Relaxed structures from a DFT study of Ga on B's site at the coherent twin boundary on (111) in BN (F-43m)

They can include metastable forms and reference structures, such as a clean host or a free molecule. Learned potentials proposed many of the starting structures, and made any amorphous part.

A guest at one site (B191GaN192), relaxed in r2SCAN:
384
Lattice="7.6573 -4.4209 0 0 8.8419 0 0 0 33.382" pbc="T T T"
N 6.381 -2.211 1.531
N 0.001 0 1.528
N 2.553 0 1.531
N 5.104 0 1.528
N 1.277 2.21 1.531
N 3.829 2.21 1.531
N 6.382 2.21 1.531
N 0 4.421 1.531
N 2.553 4.419 1.528
N 5.105 4.421 1.531
N 1.276 6.63 1.531
N 3.829 6.63 1.531
B 1.277 -0.737 2.05
B 3.829 -0.737 2.05
B 6.378 -0.735 2.048
B 0 1.473 2.05
B 5.105 1.473 2.05
B 1.276 3.683 2.05
B 3.829 3.683 2.05
B 6.384 3.686 2.048
B 2.553 5.891 2.048
B 5.105 -2.948 2.051
B 2.553 1.473 2.052
B 0 5.894 2.051
N 5.105 -2.948 3.614
N 1.278 -0.738 3.611
N 3.828 -0.738 3.611
N 6.375 -0.733 3.606
N 0 1.475 3.611
N 2.553 1.473 3.616
N 5.105 1.475 3.611
N 1.275 3.683 3.611
N 3.83 3.683 3.611
N 6.388 3.687 3.606
N 0 5.894 3.614
N 2.553 5.887 3.606
B 6.384 -3.682 4.132
B 5.101 -1.473 4.132
B 7.646 -1.468 4.123
B 1.276 0.736 4.135
B 3.829 0.736 4.135
B 6.378 0.739 4.132
B 2.553 2.947 4.135
B 5.116 2.953 4.123
B 1.275 5.154 4.132
B 3.83 5.154 4.132
B 0.004 7.369 4.132
B 2.553 7.355 4.123
N 6.385 -3.679 5.698
N 5.098 -1.474 5.698
N 7.634 -1.46 5.67
N 1.275 0.735 5.702
N 3.831 0.735 5.702
N 6.377 0.742 5.698
N 2.553 2.949 5.702
N 5.129 2.961 5.67
N 1.273 5.151 5.698
N 3.832 5.151 5.698
N 2.553 7.341 5.67
N 0.007 7.368 5.698
B 6.369 -2.204 6.216
B 0.003 0.001 6.223
B 2.553 -0.047 6.196
B 5.102 0.001 6.223
B 7.646 0.007 6.216
B 1.236 2.233 6.196
B 3.869 2.233 6.196
B 6.394 2.217 6.216
B 2.553 4.417 6.223
B 5.117 4.428 6.216
B 1.276 6.617 6.216
B 3.829 6.617 6.216
N 2.553 -0.206 7.719
N 1.098 2.313 7.719
N 4.007 2.313 7.719
N 6.345 -2.2 7.79
N 0.008 0.004 7.789
N 5.097 0.004 7.789
N 7.63 0.026 7.79
N 6.418 2.221 7.79
N 2.553 4.411 7.789
N 5.132 4.447 7.79
N 1.267 6.594 7.789
N 3.838 6.594 7.79
B 5.105 -2.948 8.316
B 7.609 -2.923 8.306
B 3.832 -0.792 8.306
B 6.366 -0.728 8.318
Ga 2.553 1.473 8.337
B 5.154 1.498 8.306
B 1.23 3.714 8.306
B 3.875 3.714 8.306
B 6.396 3.693 8.318
B 0 5.894 8.316
B 2.553 5.877 8.318
B 1.273 8.05 8.306
N 5.105 -2.948 9.903
N 1.281 -0.74 9.903
N 3.824 -0.74 9.903
N 6.377 -0.735 9.9
N 0 1.479 9.903
N 5.105 1.479 9.903
N 1.272 3.682 9.903
N 3.833 3.682 9.903
N 6.385 3.686 9.9
N 0 5.894 9.903
N 2.553 5.89 9.9
N 2.552 1.473 10.127
B 6.378 -2.208 10.429
B 0.002 0.001 10.424
B 5.103 0.001 10.424
B 7.654 0.001 10.429
B 6.384 2.213 10.429
B 2.553 4.418 10.424
B 5.109 4.422 10.429
B 1.277 6.628 10.429
B 3.828 6.628 10.429
B 2.552 -0.015 10.487
B 1.263 2.218 10.487
B 3.842 2.218 10.487
N 6.378 -2.208 11.995
N 0.002 0.001 11.993
N 2.552 -0.022 12.032
N 5.103 0.001 11.993
N 7.654 0.001 11.995
N 1.258 2.221 12.032
N 3.847 2.221 12.032
N 6.384 2.213 11.995
N 2.552 4.419 11.993
N 5.108 4.422 11.995
N 1.277 6.628 11.995
N 3.828 6.628 11.995
B 6.382 -3.682 12.515
B 5.103 -1.474 12.515
B 7.648 -1.469 12.533
B 1.272 0.734 12.533
B 3.833 0.734 12.533
B 6.38 0.739 12.515
B 2.552 2.952 12.533
B 5.114 2.952 12.533
B 1.275 5.156 12.515
B 3.83 5.156 12.515
B 0.002 7.368 12.515
B 2.552 7.358 12.533
N 6.382 -3.683 14.081
N 5.103 -1.474 14.081
N 7.651 -1.47 14.09
N 1.274 0.735 14.09
N 3.831 0.735 14.09
N 6.38 0.738 14.081
N 2.552 2.949 14.09
N 5.111 2.951 14.09
N 1.276 5.156 14.081
N 3.829 5.156 14.081
N 0.001 7.368 14.081
N 2.552 7.361 14.09
B 5.105 -2.947 14.601
B 7.655 -2.946 14.606
B 3.829 -0.74 14.606
B 6.378 -0.735 14.605
B 2.552 1.473 14.607
B 5.107 1.475 14.606
B 1.274 3.685 14.606
B 3.831 3.685 14.606
B 6.384 3.686 14.605
B 0 5.894 14.601
B 2.552 5.891 14.605
B 1.276 8.102 14.606
N 5.105 -2.947 16.164
N 7.656 -2.947 16.167
N 3.829 -0.738 16.167
N 6.379 -0.736 16.166
N 2.552 1.473 16.167
N 5.106 1.474 16.167
N 1.275 3.684 16.167
N 3.829 3.684 16.167
N 6.383 3.685 16.166
N 0 5.894 16.164
N 2.552 5.892 16.166
N 1.276 8.104 16.167
B 6.38 -2.21 16.686
B 0 0 16.687
B 2.552 -0.001 16.686
B 5.104 0 16.687
B 7.656 0 16.686
B 1.276 2.211 16.686
B 3.829 2.211 16.686
B 6.382 2.211 16.686
B 2.552 4.42 16.687
B 5.106 4.421 16.686
B 1.276 6.63 16.686
B 3.829 6.63 16.686
N 3.829 -2.211 18.247
N 6.381 -2.21 18.247
N 0 0 18.248
N 2.552 0 18.247
N 5.104 0 18.248
N 1.276 2.21 18.247
N 3.829 2.21 18.247
N 6.381 2.21 18.247
N 0 4.421 18.247
N 2.552 4.42 18.248
N 5.105 4.421 18.247
N 1.276 6.631 18.247
B 6.381 -3.684 18.767
B 2.552 -1.474 18.767
B 5.105 -1.474 18.767
B 1.276 0.737 18.767
B 3.829 0.737 18.767
B 6.381 0.737 18.767
B 0 2.947 18.767
B 2.552 2.947 18.767
B 5.105 2.947 18.767
B 1.276 5.157 18.767
B 3.829 5.157 18.767
B 0 7.368 18.767
N 6.381 -3.684 20.328
N 2.552 -1.474 20.328
N 5.105 -1.474 20.328
N 1.276 0.737 20.328
N 3.828 0.737 20.328
N 6.381 0.737 20.328
N 0 2.947 20.328
N 2.552 2.947 20.328
N 5.105 2.947 20.328
N 1.276 5.157 20.328
N 3.829 5.157 20.328
N 0 7.368 20.328
B 5.105 -2.948 20.848
B 1.276 -0.737 20.848
B 3.829 -0.737 20.848
B 6.381 -0.737 20.848
B 0 1.473 20.848
B 2.552 1.473 20.848
B 5.105 1.473 20.848
B 1.276 3.684 20.848
B 3.829 3.684 20.848
B 6.381 3.684 20.848
B 0 5.894 20.848
B 2.552 5.894 20.848
N 5.105 -2.948 22.409
N 1.276 -0.737 22.409
N 3.829 -0.737 22.409
N 6.381 -0.737 22.409
N 0 1.473 22.409
N 2.552 1.473 22.409
N 5.105 1.473 22.409
N 1.276 3.684 22.409
N 3.829 3.684 22.409
N 6.381 3.684 22.409
N 0 5.894 22.409
N 2.552 5.894 22.409
B 3.829 -2.211 22.929
B 6.381 -2.211 22.929
B 0 0 22.929
B 2.552 0 22.929
B 5.105 0 22.929
B 1.276 2.21 22.929
B 3.829 2.21 22.929
B 6.381 2.21 22.929
B 0 4.421 22.929
B 2.552 4.421 22.929
B 5.105 4.421 22.929
B 1.276 6.631 22.929
N 3.829 -2.211 24.489
N 6.381 -2.211 24.489
N 0 0 24.489
N 2.552 0 24.489
N 5.105 0 24.489
N 1.276 2.21 24.489
N 3.829 2.21 24.489
N 6.381 2.21 24.489
N 0 4.421 24.489
N 2.552 4.421 24.489
N 5.105 4.421 24.489
N 1.276 6.631 24.489
B 6.381 -3.684 25.014
B 2.552 -1.474 25.014
B 5.105 -1.474 25.014
B 1.276 0.737 25.014
B 3.829 0.737 25.014
B 6.381 0.737 25.014
B 0 2.947 25.014
B 2.552 2.947 25.014
B 5.105 2.947 25.014
B 1.276 5.157 25.014
B 3.829 5.157 25.014
B 0 7.368 25.014
N 6.381 -3.684 26.587
N 2.552 -1.474 26.587
N 5.105 -1.474 26.587
N 1.276 0.737 26.587
N 3.829 0.737 26.587
N 6.381 0.737 26.587
N 0 2.947 26.587
N 2.552 2.947 26.587
N 5.105 2.947 26.587
N 1.276 5.157 26.587
N 3.829 5.157 26.587
N 0 7.368 26.587
B 3.829 -2.211 27.11
B 6.381 -2.211 27.11
B 0 0 27.11
B 2.552 0 27.11
B 5.105 0 27.11
B 1.276 2.21 27.11
B 3.829 2.21 27.11
B 6.381 2.21 27.11
B 0 4.421 27.11
B 2.552 4.421 27.11
B 5.105 4.421 27.11
B 1.276 6.631 27.11
N 3.829 -2.211 28.67
N 6.381 -2.211 28.67
N 0 0 28.67
N 2.552 0 28.67
N 5.105 0 28.67
N 1.276 2.21 28.67
N 3.829 2.21 28.67
N 6.381 2.21 28.67
N 0 4.421 28.67
N 2.552 4.421 28.67
N 5.105 4.421 28.67
N 1.276 6.631 28.67
B 5.105 -2.948 29.19
B 1.276 -0.737 29.19
B 3.829 -0.737 29.19
B 6.381 -0.737 29.19
B 0 1.473 29.19
B 2.552 1.473 29.189
B 5.105 1.473 29.19
B 1.276 3.684 29.19
B 3.829 3.684 29.19
B 6.381 3.684 29.19
B 0 5.894 29.19
B 2.552 5.894 29.19
N 5.105 -2.948 30.751
N 1.276 -0.737 30.751
N 3.829 -0.737 30.751
N 6.381 -0.737 30.751
N 0 1.473 30.751
N 2.552 1.473 30.75
N 5.105 1.473 30.751
N 1.276 3.684 30.751
N 3.829 3.684 30.751
N 6.381 3.684 30.751
N 0 5.894 30.751
N 2.552 5.894 30.751
B 6.381 -3.684 31.27
B 2.552 -1.474 31.271
B 5.105 -1.474 31.27
B 1.276 0.737 31.27
B 3.829 0.737 31.27
B 6.381 0.737 31.27
B 0 2.947 31.271
B 2.552 2.947 31.27
B 5.105 2.947 31.271
B 1.276 5.157 31.27
B 3.829 5.157 31.27
B 0 7.368 31.27
N 6.381 -3.684 32.831
N 2.553 -1.474 32.832
N 5.105 -1.474 32.831
N 1.277 0.737 32.831
N 3.828 0.737 32.831
N 6.381 0.737 32.831
N 0 2.947 32.832
N 2.553 2.947 32.831
N 5.105 2.947 32.832
N 1.276 5.157 32.831
N 3.829 5.157 32.831
N 0 7.368 32.831
B 3.829 -2.211 33.351
B 6.381 -2.211 33.351
B 0.001 0 33.35
B 2.553 0 33.351
B 5.104 0 33.35
B 1.277 2.21 33.351
B 3.829 2.21 33.351
B 6.381 2.21 33.351
B 0 4.421 33.351
B 2.553 4.42 33.35
B 5.105 4.421 33.351
B 1.276 6.631 33.351

A guest at one site (B191GaN192), relaxed in r2SCAN:
384
Lattice="7.6573 -4.4209 0 0 8.8419 0 0 0 33.382" pbc="T T T"
N 3.829 -2.211 1.534
N 6.381 -2.211 1.534
N 0 0 1.535
N 2.552 0 1.534
N 5.105 0 1.534
N 1.276 2.21 1.534
N 3.828 2.21 1.534
N 6.381 2.211 1.534
N 0 4.421 1.534
N 2.552 4.421 1.534
N 5.105 4.421 1.534
N 1.276 6.632 1.534
B 5.105 -2.948 2.054
B 1.276 -0.737 2.055
B 3.828 -0.737 2.053
B 6.381 -0.737 2.053
B 0 1.473 2.055
B 2.552 1.473 2.054
B 5.105 1.474 2.053
B 1.276 3.684 2.053
B 3.829 3.684 2.053
B 6.381 3.684 2.055
B 0 5.895 2.054
B 2.552 5.895 2.053
N 5.105 -2.948 3.616
N 1.276 -0.737 3.617
N 3.828 -0.737 3.614
N 6.381 -0.737 3.614
N 0 1.473 3.617
N 2.552 1.473 3.616
N 5.105 1.474 3.614
N 1.276 3.684 3.614
N 3.829 3.684 3.614
N 6.381 3.684 3.617
N 0 5.895 3.616
N 2.552 5.895 3.614
B 6.382 -3.685 4.138
B 2.553 -1.474 4.135
B 5.104 -1.473 4.133
B 1.275 0.736 4.138
B 3.83 0.738 4.133
B 6.381 0.736 4.133
B 0 2.948 4.135
B 2.554 2.948 4.133
B 5.105 2.947 4.135
B 1.276 5.156 4.133
B 3.828 5.158 4.133
B 0 7.369 4.138
N 6.381 -3.684 5.702
N 2.553 -1.474 5.695
N 5.102 -1.472 5.693
N 1.277 0.737 5.702
N 3.831 0.738 5.693
N 6.381 0.734 5.693
N 0 2.948 5.695
N 2.555 2.948 5.693
N 5.104 2.947 5.695
N 1.276 5.155 5.693
N 3.826 5.159 5.693
N 0 7.368 5.702
B 3.828 -2.21 6.216
B 6.376 -2.206 6.213
B 0 0 6.231
B 2.558 0.002 6.213
B 5.105 0 6.214
B 1.281 2.215 6.213
B 3.829 2.211 6.216
B 6.38 2.204 6.213
B 0 4.42 6.216
B 2.552 4.421 6.214
B 5.099 4.423 6.213
B 1.278 6.625 6.213
N 3.831 -2.212 7.783
N 6.373 -2.198 7.767
N 0 0 7.809
N 2.567 0.001 7.767
N 5.105 0 7.777
N 1.285 2.223 7.767
N 3.827 2.209 7.783
N 6.374 2.197 7.767
N 0 4.423 7.783
N 2.552 4.421 7.777
N 5.09 4.422 7.767
N 1.283 6.618 7.767
B 5.106 -2.948 8.304
B 1.322 -0.764 8.286
B 3.841 -0.739 8.308
B 6.377 -0.725 8.308
B 0 1.527 8.286
B 2.551 1.473 8.304
B 5.097 1.464 8.308
B 1.28 3.696 8.308
B 3.816 3.682 8.308
B 6.335 3.657 8.286
B 0 5.896 8.304
B 2.561 5.885 8.308
N 1.464 -0.845 9.817
N 0 1.69 9.817
N 6.193 3.576 9.817
N 5.114 -2.952 9.885
N 3.867 -0.745 9.893
N 6.369 -0.699 9.893
N 5.079 1.444 9.893
N 2.544 1.468 9.885
N 1.289 3.722 9.893
N 3.79 3.676 9.893
N 0 5.905 9.885
N 2.579 5.865 9.893
B 3.843 -2.219 10.417
B 6.374 -2.157 10.407
Ga 0 0 10.415
B 2.603 -0.021 10.407
B 5.105 0 10.42
B 3.815 2.202 10.417
B 6.338 2.177 10.407
B 1.283 2.264 10.407
B 0 4.437 10.417
B 2.552 4.421 10.42
B 5.055 4.4 10.407
B 1.319 6.598 10.407
N 3.833 -2.213 11.986
N 6.384 -2.208 11.989
N 2.554 -0.004 11.989
N 5.105 0 11.992
N 1.273 2.213 11.989
N 3.824 2.208 11.986
N 6.377 2.211 11.989
N 0 4.426 11.986
N 2.552 4.421 11.992
N 5.104 4.417 11.989
N 1.28 6.632 11.989
N 0 0 12.207
B 2.555 -1.475 12.512
B 5.106 -1.473 12.513
B 3.829 0.736 12.513
B 6.38 0.737 12.513
B 2.552 2.948 12.513
B 5.102 2.945 12.512
B 0 2.951 12.512
B 1.277 5.158 12.513
B 3.828 5.157 12.513
B 6.37 -3.678 12.566
B 1.287 0.743 12.566
B 0 7.356 12.566
N 6.363 -3.674 14.114
N 2.553 -1.474 14.08
N 5.103 -1.473 14.081
N 1.294 0.747 14.114
N 3.83 0.738 14.081
N 6.381 0.735 14.081
N 0 2.948 14.08
N 2.554 2.948 14.081
N 5.104 2.947 14.08
N 1.276 5.156 14.081
N 3.827 5.159 14.081
N 0 7.347 14.114
B 5.097 -2.943 14.617
B 1.281 -0.74 14.616
B 3.829 -0.736 14.601
B 6.38 -0.737 14.601
B 0 1.479 14.616
B 2.56 1.478 14.617
B 5.106 1.473 14.601
B 1.277 3.684 14.601
B 3.828 3.685 14.601
B 6.376 3.681 14.616
B 0 5.885 14.617
B 2.551 5.894 14.601
N 5.099 -2.944 16.174
N 1.278 -0.738 16.173
N 3.828 -0.736 16.166
N 6.381 -0.738 16.166
N 0 1.476 16.173
N 2.558 1.477 16.174
N 5.106 1.474 16.166
N 1.277 3.683 16.166
N 3.829 3.685 16.166
N 6.379 3.683 16.173
N 0 5.888 16.174
N 2.551 5.895 16.166
B 3.826 -2.209 16.69
B 6.379 -2.209 16.69
B 0 0 16.691
B 2.555 0.001 16.69
B 5.105 0 16.686
B 1.278 2.212 16.69
B 3.831 2.212 16.69
B 6.381 2.208 16.69
B 0 4.418 16.69
B 2.552 4.421 16.686
B 5.103 4.422 16.69
B 1.276 6.629 16.69
N 5.105 0 18.249
N 2.552 4.421 18.249
N 3.827 -2.209 18.251
N 6.38 -2.21 18.251
N 0 0 18.251
N 2.553 0 18.251
N 1.277 2.211 18.251
N 3.83 2.211 18.251
N 6.381 2.21 18.251
N 0 4.419 18.251
N 5.104 4.421 18.251
N 1.276 6.63 18.251
B 6.381 -3.684 18.77
B 2.552 -1.474 18.771
B 5.104 -1.473 18.77
B 1.277 0.737 18.77
B 3.829 0.737 18.77
B 6.381 0.736 18.77
B 0 2.947 18.771
B 2.553 2.948 18.77
B 5.105 2.947 18.771
B 1.276 5.157 18.77
B 3.828 5.158 18.77
B 0 7.368 18.77
N 6.381 -3.684 20.332
N 2.552 -1.474 20.332
N 5.105 -1.473 20.331
N 1.276 0.737 20.332
N 3.829 0.737 20.331
N 6.381 0.736 20.331
N 0 2.947 20.332
N 2.553 2.947 20.331
N 5.105 2.947 20.332
N 1.276 5.157 20.331
N 3.828 5.158 20.331
N 0 7.368 20.332
B 5.105 -2.947 20.851
B 1.276 -0.737 20.852
B 3.829 -0.737 20.851
B 6.381 -0.737 20.851
B 0 1.474 20.852
B 2.553 1.474 20.851
B 5.105 1.474 20.851
B 1.276 3.684 20.851
B 3.829 3.684 20.851
B 6.381 3.684 20.852
B 0 5.894 20.851
B 2.552 5.894 20.851
N 5.105 -2.947 22.412
N 1.276 -0.737 22.413
N 3.829 -0.737 22.413
N 6.381 -0.737 22.413
N 0 1.473 22.413
N 2.552 1.474 22.412
N 5.105 1.474 22.413
N 1.276 3.684 22.413
N 3.829 3.684 22.413
N 6.381 3.684 22.413
N 0 5.894 22.412
N 2.552 5.894 22.413
B 3.829 -2.211 22.932
B 6.381 -2.211 22.932
B 0 0 22.932
B 2.552 0 22.932
B 5.105 0 22.932
B 1.276 2.21 22.932
B 3.829 2.21 22.932
B 6.381 2.21 22.932
B 0 4.421 22.932
B 2.552 4.421 22.932
B 5.105 4.421 22.932
B 1.276 6.631 22.932
N 3.829 -2.211 24.493
N 6.381 -2.211 24.493
N 0 0 24.493
N 2.552 0 24.493
N 5.105 0 24.493
N 1.276 2.21 24.493
N 3.829 2.21 24.493
N 6.381 2.21 24.493
N 0 4.421 24.493
N 2.552 4.421 24.493
N 5.105 4.421 24.493
N 1.276 6.631 24.493
B 6.381 -3.684 25.017
B 2.552 -1.474 25.017
B 5.105 -1.474 25.017
B 1.276 0.737 25.017
B 3.829 0.737 25.017
B 6.381 0.737 25.017
B 0 2.947 25.017
B 2.552 2.947 25.017
B 5.105 2.947 25.017
B 1.276 5.158 25.017
B 3.829 5.158 25.017
B 0 7.368 25.017
N 6.381 -3.684 26.591
N 2.552 -1.474 26.591
N 5.105 -1.474 26.591
N 1.276 0.737 26.591
N 3.829 0.737 26.591
N 6.381 0.737 26.591
N 0 2.947 26.591
N 2.552 2.947 26.591
N 5.105 2.947 26.591
N 1.276 5.158 26.591
N 3.829 5.158 26.591
N 0 7.368 26.591
B 3.829 -2.211 27.113
B 6.381 -2.211 27.113
B 0 0 27.113
B 2.552 0 27.113
B 5.105 0 27.113
B 1.276 2.21 27.113
B 3.829 2.21 27.113
B 6.381 2.21 27.113
B 0 4.421 27.113
B 2.552 4.421 27.113
B 5.105 4.421 27.113
B 1.276 6.631 27.113
N 3.829 -2.211 28.673
N 6.381 -2.211 28.673
N 0 0 28.673
N 2.552 0 28.673
N 5.105 0 28.673
N 1.276 2.21 28.673
N 3.829 2.21 28.673
N 6.381 2.21 28.673
N 0 4.421 28.673
N 2.552 4.421 28.673
N 5.105 4.421 28.673
N 1.276 6.631 28.673
B 5.105 -2.947 29.193
B 1.276 -0.737 29.193
B 3.829 -0.737 29.193
B 6.381 -0.737 29.193
B 0 1.474 29.193
B 2.552 1.474 29.193
B 5.105 1.474 29.193
B 1.276 3.684 29.193
B 3.829 3.684 29.193
B 6.381 3.684 29.193
B 0 5.895 29.193
B 2.552 5.894 29.193
N 5.105 -2.947 30.754
N 1.276 -0.737 30.754
N 3.829 -0.737 30.754
N 6.381 -0.737 30.754
N 0 1.474 30.754
N 2.552 1.474 30.754
N 5.105 1.474 30.754
N 1.276 3.684 30.754
N 3.829 3.684 30.754
N 6.381 3.684 30.754
N 0 5.895 30.754
N 2.552 5.894 30.754
B 6.381 -3.684 31.274
B 2.552 -1.474 31.274
B 5.105 -1.474 31.274
B 1.276 0.737 31.274
B 3.829 0.737 31.274
B 6.381 0.737 31.274
B 0 2.947 31.274
B 2.552 2.947 31.274
B 5.105 2.947 31.274
B 1.276 5.158 31.274
B 3.829 5.158 31.274
B 0 7.368 31.274
N 6.381 -3.684 32.835
N 2.552 -1.474 32.835
N 5.105 -1.474 32.835
N 1.276 0.737 32.835
N 3.828 0.737 32.835
N 6.381 0.737 32.835
N 0 2.947 32.835
N 2.552 2.947 32.835
N 5.105 2.947 32.835
N 1.276 5.158 32.835
N 3.829 5.158 32.835
N 0 7.368 32.835
B 3.829 -2.211 33.355
B 6.381 -2.211 33.355
B 0 0 33.355
B 2.552 0 33.355
B 5.105 0 33.355
B 1.276 2.21 33.355
B 3.828 2.21 33.355
B 6.381 2.211 33.355
B 0 4.421 33.355
B 2.552 4.421 33.355
B 5.105 4.421 33.355
B 1.276 6.631 33.355
